Relaxed structures from a DFT study of N on P's site at the coherent twin boundary on (111) in InP (F-43m); a rotation twin

They can include metastable forms, forms that only their symmetry keeps from distorting, and reference structures, such as a clean host or a free molecule. Many lattices were held, and may come from another functional. Learned potentials proposed many of the starting structures, and made any amorphous part.

A periodic cell with the fault and a point defect at one site (120 In, 1 N and 119 P atoms), relaxed in r2SCAN:
240
Lattice="12.6145 -7.283 0 0 14.566 0 0 0 34.3467" pbc="T T T"
In 8.409 0.001 0.002
In 4.204 7.284 0.002
P 6.309 -3.641 2.574
P 10.514 -3.641 2.572
P 0.001 0.001 2.573
P 4.206 0 2.572
P 8.411 0.001 2.582
P 2.103 3.642 2.572
P 6.307 3.642 2.574
P 10.513 3.643 2.572
P 0.001 7.285 2.574
P 4.206 7.284 2.582
P 8.411 7.283 2.572
P 2.104 10.925 2.572
In 8.413 -4.855 3.435
In 2.104 -1.213 3.434
In 6.306 -1.215 3.438
In 10.516 -1.215 3.438
In 0.001 2.429 3.434
In 4.204 2.427 3.435
In 8.411 2.432 3.438
In 2.101 6.068 3.438
In 6.311 6.068 3.438
In 10.513 6.07 3.434
In 0.001 9.714 3.435
In 4.206 9.715 3.438
P 8.416 -4.857 6.012
P 2.103 -1.212 6.011
P 6.303 -1.216 6.016
P 10.52 -1.218 6.016
P 0.002 2.426 6.011
P 4.203 2.426 6.012
P 8.413 2.435 6.016
P 2.099 6.065 6.016
P 6.316 6.067 6.016
P 10.515 6.07 6.012
P 0.002 9.715 6.012
P 4.206 9.718 6.016
In 10.518 -6.071 6.882
In 4.197 -2.422 6.896
In 8.41 -2.427 6.872
In 2.101 1.212 6.882
In 6.31 1.215 6.872
In 10.515 1.213 6.872
In 0.002 4.845 6.897
In 4.208 4.856 6.872
In 8.421 4.861 6.897
In 2.104 8.496 6.872
In 6.309 8.498 6.872
In 0.002 12.143 6.882
P 10.516 -6.07 9.467
P 4.182 -2.413 9.486
P 8.407 -2.428 9.454
P 2.104 1.213 9.467
P 6.312 1.218 9.454
P 10.517 1.209 9.454
P 0.003 4.825 9.486
P 4.212 4.855 9.454
P 8.438 4.87 9.486
P 2.103 8.492 9.454
P 6.307 8.501 9.453
P 0.002 12.14 9.467
In 8.41 -4.854 10.314
In 6.305 -1.211 10.311
In 10.514 -1.219 10.311
In 4.209 2.429 10.314
In 8.417 2.429 10.311
In 2.106 6.064 10.311
In 6.314 6.072 10.311
In 0.002 9.708 10.314
In 4.202 9.712 10.311
In 2.075 -1.197 10.368
In 0.003 2.392 10.369
In 10.545 6.086 10.368
P 8.417 -4.859 12.885
P 6.308 -1.213 12.885
P 10.513 -1.216 12.885
P 4.202 2.424 12.885
P 8.413 2.427 12.885
P 2.105 6.067 12.885
P 6.31 6.07 12.885
P 0.002 9.716 12.885
P 4.205 9.71 12.885
P 2.054 -1.186 12.96
P 0.002 2.369 12.96
P 10.564 6.097 12.96
In 6.313 -3.645 13.733
In 10.523 -3.642 13.743
In 4.202 -0.008 13.743
In 8.411 -0.001 13.747
In 2.096 3.641 13.743
In 6.305 3.638 13.733
In 10.509 3.648 13.743
In 0.002 7.287 13.733
In 4.207 7.282 13.747
In 8.416 7.275 13.743
In 2.109 10.931 13.742
In 0.001 -0.001 14.047
P 10.557 -3.72 16.312
P 6.321 -3.65 16.307
N 0.001 0 16.309
P 4.116 -0.001 16.312
P 8.41 -0.001 16.321
P 2.059 3.563 16.312
P 6.296 3.633 16.308
P 10.558 3.718 16.312
P 0.001 7.297 16.307
P 4.206 7.282 16.321
P 8.5 7.282 16.312
P 2.058 11.001 16.311
In 10.764 -6.215 17.059
In 1.852 1.068 17.059
In 0 12.428 17.059
In 8.449 -2.462 17.156
In 4.21 -2.432 17.151
In 6.259 1.197 17.156
In 10.523 1.263 17.156
In 4.167 4.821 17.156
In 0.001 4.86 17.151
In 8.405 4.852 17.152
In 2.093 8.546 17.156
In 6.357 8.479 17.156
P 10.558 -6.096 19.654
P 4.202 -2.427 19.729
P 8.421 -2.432 19.728
P 2.055 1.186 19.654
P 6.297 1.205 19.729
P 10.509 1.225 19.728
P -0.001 4.852 19.729
P 4.192 4.851 19.729
P 8.411 4.856 19.73
P 2.104 8.508 19.728
P 6.316 8.488 19.728
P 0 12.192 19.653
In 8.446 -4.877 20.535
In 4.167 2.405 20.535
In -0.001 9.753 20.535
In 2.094 -1.21 20.587
In 6.309 -1.225 20.584
In 10.519 -1.208 20.584
In -0.001 2.418 20.587
In 8.399 2.43 20.585
In 2.094 6.076 20.584
In 6.304 6.058 20.584
In 10.519 6.073 20.586
In 4.214 9.713 20.584
P 8.424 -4.865 23.124
P 4.186 2.418 23.124
P 12.613 2.446 23.124
P 12.613 -4.857 23.159
P 6.308 -1.218 23.159
P 10.512 -1.21 23.159
P 8.403 2.427 23.16
P 2.099 6.073 23.159
P 6.302 6.065 23.159
P 10.511 6.069 23.159
P 4.208 9.71 23.159
P 2.1 13.352 23.159
In 6.321 -3.651 24.008
In 10.51 -3.641 24.018
In 4.203 0 24.018
In 8.408 0 24.023
In 12.612 0.017 24.008
In 2.101 3.642 24.018
In 6.289 3.632 24.008
In 10.51 3.64 24.018
In 4.203 7.283 24.023
In 8.407 7.283 24.018
In 12.612 7.282 24.025
In 2.101 10.923 24.018
P 12.613 -7.282 26.608
P 6.311 -3.644 26.595
P 10.509 -3.64 26.603
P 4.203 0.001 26.603
P 8.408 0.001 26.606
P 12.612 0.007 26.595
P 2.101 3.642 26.603
P 6.299 3.639 26.595
P 10.51 3.641 26.603
P 4.203 7.283 26.605
P 8.407 7.284 26.603
P 2.1 10.924 26.603
In 8.409 -4.856 27.467
In 12.612 -4.853 27.463
In 2.102 -1.214 27.463
In 6.306 -1.217 27.46
In 10.513 -1.211 27.46
In 4.201 2.427 27.467
In 8.405 2.43 27.46
In 12.612 2.43 27.467
In 2.098 6.072 27.46
In 6.305 6.066 27.46
In 10.509 6.069 27.463
In 4.206 9.712 27.46
P 8.408 -4.854 30.044
P 12.613 -4.854 30.041
P 2.101 -1.214 30.041
P 6.306 -1.214 30.038
P 10.511 -1.213 30.038
P 4.203 2.429 30.044
P 8.407 2.429 30.038
P 12.613 2.428 30.044
P 2.099 6.07 30.038
P 6.306 6.069 30.038
P 10.51 6.069 30.041
P 4.204 9.712 30.038
In 10.511 -6.069 30.902
In 4.204 -2.427 30.902
In 8.409 -2.425 30.902
In 12.613 -2.426 30.902
In 2.1 1.214 30.902
In 6.307 1.213 30.902
In 10.509 1.214 30.902
In 4.203 4.858 30.902
In 8.407 4.856 30.902
In 12.613 4.857 30.902
In 2.103 8.497 30.902
In 6.305 8.496 30.902
P 10.512 -6.068 33.48
P 4.205 -2.427 33.48
P 8.409 -2.425 33.481
P 2.102 1.215 33.48
P 6.308 1.214 33.481
P 10.51 1.214 33.481
P -0.001 4.857 33.48
P 4.204 4.858 33.481
P 8.408 4.856 33.48
P 2.103 8.497 33.481
P 6.305 8.497 33.481
P -0.001 12.139 33.48
In 6.308 -3.641 34.342
In 10.512 -3.64 34.341
In 0 0.001 34.342
In 4.205 0.001 34.341
In 2.102 3.643 34.341
In 6.306 3.642 34.342
In 10.511 3.642 34.341
In 0 7.285 34.342
In 8.409 7.284 34.341
In 2.102 10.925 34.341
